Relaxed crystal structures

NiBTe3 (I4/mmm), relaxed in r2SCAN+rVV10:
{"group": "I4/mmm", "cell": {"a": 2.988, "c": 53.823}, "sites": [["Ni", "4e", 0, 0, 0.0244], ["B", "4c", 0, 0.5, 0], ["Te", "4e", 0, 0, 0.0719], ["Te", "4e", 0, 0, 0.2137], ["Te", "4e", 0, 0, 0.3588]]}

NiBTe3 (P-3m1), relaxed in r2SCAN+rVV10:
{"group": "P-3m1", "cell": {"a": 3.688, "c": 19.537}, "sites": [["B", "2c", 0, 0, 0.0429], ["Te", "2d", "1/3", "2/3", 0.0939], ["Te", "2d", "2/3", "1/3", 0.2847], ["Ni", "2c", 0, 0, 0.3568], ["Te", "2d", "1/3", "2/3", 0.4266]]}

NiBTe3 (R-3), relaxed in r2SCAN+rVV10:
{"group": "R-3", "cell": {"a": 6.385, "c": 18.405}, "sites": [["Ni", "6c", 0, 0, 0.335], ["B", "6c", 0, 0, 0.0456], ["Te", "18f", 0.3428, 0.0049, 0.0812]]}

BTe (P-3m1), relaxed in r2SCAN+rVV10:
{"group": "P-3m1", "cell": {"a": 3.573, "c": 7.641}, "sites": [["B", "2c", 0, 0, 0.1097], ["Te", "2d", "1/3", "2/3", 0.2434]]}

NiBTe3 (Pnnm), relaxed in r2SCAN+rVV10:
{"group": "Pnnm", "cell": {"a": 5.451, "b": 6.843, "c": 11.537}, "sites": [["Ni", "4e", 0, 0, 0.3281], ["B", "4g", -0.0682, 0.1104, 0], ["Te", "4g", 0.2122, 0.3719, 0], ["Te", "8h", 0.2184, 0.3423, 0.3352]]}

NiBTe3 (P-3), relaxed in r2SCAN+rVV10:
{"group": "P-3", "cell": {"a": 10.467, "c": 14.2}, "sites": [["B", "6g", 0.0872, -0.0182, 0.0978], ["B", "6g", 0.1665, 0.1369, 0.0233], ["Te", "6g", 0.231, -0.0578, 0.1987], ["Te", "6g", 0.3803, 0.3388, 0.0384], ["Te", "6g", 0.4702, 0.3791, 0.2446], ["Te", "2d", "1/3", "2/3", 0.2467], ["Ni", "6g", 0.421, 0.1385, 0.3214], ["Ni", "6g", 0.2848, 0.4263, 0.3259], ["Te", "6g", 0.8023, 0.0461, 0.4123], ["Te", "6g", 0.5419, 0.6374, 0.4196], ["Te", "2d", "2/3", "1/3", 0.4066], ["Te", "2d", "1/3", "2/3", -0.0241]]}

NiBTe3 (C2/m), relaxed in r2SCAN+rVV10:
{"group": "C2/m", "cell": {"a": 19.483, "b": 3.646, "c": 8.731, "beta": 133.72}, "sites": [["B", "4i", 0.0391, 0, 0.1329], ["Te", "4i", 0.6383, 0, 0.2723], ["Te", "4i", 0.0407, 0, 0.7688], ["Ni", "4i", 0.6655, 0, 0.012], ["Te", "4i", 0.2908, 0, 0.2114]]}

NiBTe3 (P-31m), relaxed in r2SCAN+rVV10:
{"group": "P-31m", "cell": {"a": 6.384, "c": 6.249}, "sites": [["Ni", "2c", "1/3", "2/3", 0], ["B", "2e", 0, 0, 0.1338], ["Te", "6k", 0.339, 0, 0.2395]]}

NiBTe3 (C2/m), relaxed in r2SCAN+rVV10:
{"group": "C2/m", "cell": {"a": 6.325, "b": 10.943, "c": 6.837, "beta": 107.46}, "sites": [["Ni", "4g", 0, 0.3336, 0], ["B", "4i", 0.0422, 0, 0.1283], ["Te", "4i", 0.7348, 0, 0.2349], ["Te", "8j", 0.2467, 0.1715, 0.2319]]}

NiBTe3 (P-31c), relaxed in r2SCAN+rVV10:
{"group": "P-31c", "cell": {"a": 6.383, "c": 12.324}, "sites": [["Ni", "2a", 0, 0, 0.25], ["Ni", "2d", "2/3", "1/3", 0.25], ["B", "4f", "1/3", "2/3", 0.3181], ["Te", "12i", 0.6727, 0.6644, 0.3714]]}

NiBTe3 (P-1), relaxed in r2SCAN+rVV10:
{"group": "P-1", "cell": {"a": 7.7, "b": 7.697, "c": 17.863, "alpha": 96.14, "beta": 90.09, "gamma": 120}, "sites": [["Ni", "2i", 0.2262, 0.45, 0.3501], ["Ni", "2i", 0.2261, 0.9498, 0.3499], ["Ni", "2i", 0.2738, 0.5499, 0.6501], ["Ni", "2i", 0.2737, 0.0501, 0.6501], ["B", "2i", 0.0554, 0.933, 0.9857], ["B", "2i", 0.1224, 0.5626, 0.0143], ["B", "2i", 0.4403, 0.3848, 0.0143], ["B", "2i", 0.4919, 0.9842, 0.9524], ["Te", "2i", 0.0471, 0.0922, 0.2756], ["Te", "2i", 0.0467, 0.5913, 0.2755], ["Te", "2i", 0.0945, 0.1926, 0.5778], ["Te", "2i", 0.0943, 0.6921, 0.5776], ["Te", "2i", 0.1806, 0.3606, 0.0818], ["Te", "2i", 0.1906, 0.8558, 0.0837], ["Te", "2i", 0.3136, 0.1236, 0.9163], ["Te", "2i", 0.3342, 0.6483, 0.9163], ["Te", "2i", 0.4056, 0.3076, 0.4224], ["Te", "2i", 0.4056, 0.8074, 0.4223], ["Te", "2i", 0.4532, 0.9083, 0.7243], ["Te", "2i", 0.454, 0.4086, 0.7245]]}

BTe (P-3), relaxed in r2SCAN+rVV10:
{"group": "P-3", "cell": {"a": 7.803, "c": 6.466}, "sites": [["B", "2c", 0, 0, 0.3692], ["B", "6g", 0.0625, 0.4427, 0.4617], ["Te", "2d", "1/3", "2/3", 0.2799], ["Te", "6g", 0.1491, 0.8271, 0.7282]]}

NiBTe3 (P-3), no spin, relaxed in r2SCAN+rVV10:
{"group": "P-3", "cell": {"a": 7.735, "c": 34.499}, "sites": [["Te", "2d", "1/3", "2/3", 0.0379], ["Te", "6g", 0.8333, 0.1667, 0.038], ["Ni", "2c", 0, 0, 0.0757], ["Ni", "6g", 0, 0.5, 0.0757], ["Te", "2d", "2/3", "1/3", 0.1133], ["Te", "6g", 0.1667, 0.3333, 0.1132], ["Te", "2d", "1/3", "2/3", 0.1902], ["Te", "6g", 0.8333, 0.1665, 0.1905], ["Ni", "2c", 0, 0, 0.2278], ["Ni", "6g", 0.0002, 0.5, 0.2276], ["Te", "2d", "2/3", "1/3", 0.2646], ["Te", "6g", 0.1666, 0.3332, 0.2652], ["Te", "2d", "1/3", "2/3", 0.3642], ["Te", "6g", 0.8493, 0.1726, 0.363], ["B", "2c", 0, 0, 0.3812], ["B", "2c", 0, 0, 0.4303], ["B", "6g", 0.0622, 0.4423, 0.3987], ["B", "6g", 0.9374, 0.5574, 0.4133], ["Te", "2d", "2/3", "1/3", 0.4477], ["Te", "6g", 0.1507, 0.8276, 0.4488]]}

NiBTe3 (R-3), relaxed in r2SCAN:
{"group": "R-3", "cell": {"a": 6.341, "c": 20.444}, "sites": [["Ni", "6c", 0, 0, 0.3339], ["B", "6c", 0, 0, 0.0411], ["Te", "18f", 0.3433, 0.0019, 0.0745]]}

NiBTe3 (P-1), relaxed in r2SCAN:
{"group": "P-1", "cell": {"a": 7.729, "b": 7.728, "c": 18.551, "alpha": 96.02, "beta": 89.67, "gamma": 119.99}, "sites": [["Ni", "2i", 0.219, 0.4486, 0.3521], ["Ni", "2i", 0.219, 0.9485, 0.3519], ["Ni", "2i", 0.2811, 0.5515, 0.6481], ["Ni", "2i", 0.281, 0.0515, 0.6481], ["B", "2i", 0.0557, 0.9334, 0.9863], ["B", "2i", 0.122, 0.5622, 0.0137], ["B", "2i", 0.4399, 0.3845, 0.0137], ["B", "2i", 0.4932, 0.9851, 0.9542], ["Te", "2i", 0.0421, 0.0925, 0.2805], ["Te", "2i", 0.042, 0.5918, 0.2805], ["Te", "2i", 0.1046, 0.1957, 0.5786], ["Te", "2i", 0.1045, 0.6954, 0.5784], ["Te", "2i", 0.1783, 0.3589, 0.0783], ["Te", "2i", 0.189, 0.8539, 0.0806], ["Te", "2i", 0.3155, 0.1243, 0.9194], ["Te", "2i", 0.3374, 0.6507, 0.9194], ["Te", "2i", 0.3955, 0.3043, 0.4216], ["Te", "2i", 0.3956, 0.8044, 0.4215], ["Te", "2i", 0.4581, 0.908, 0.7198], ["Te", "2i", 0.4586, 0.4082, 0.7195]]}
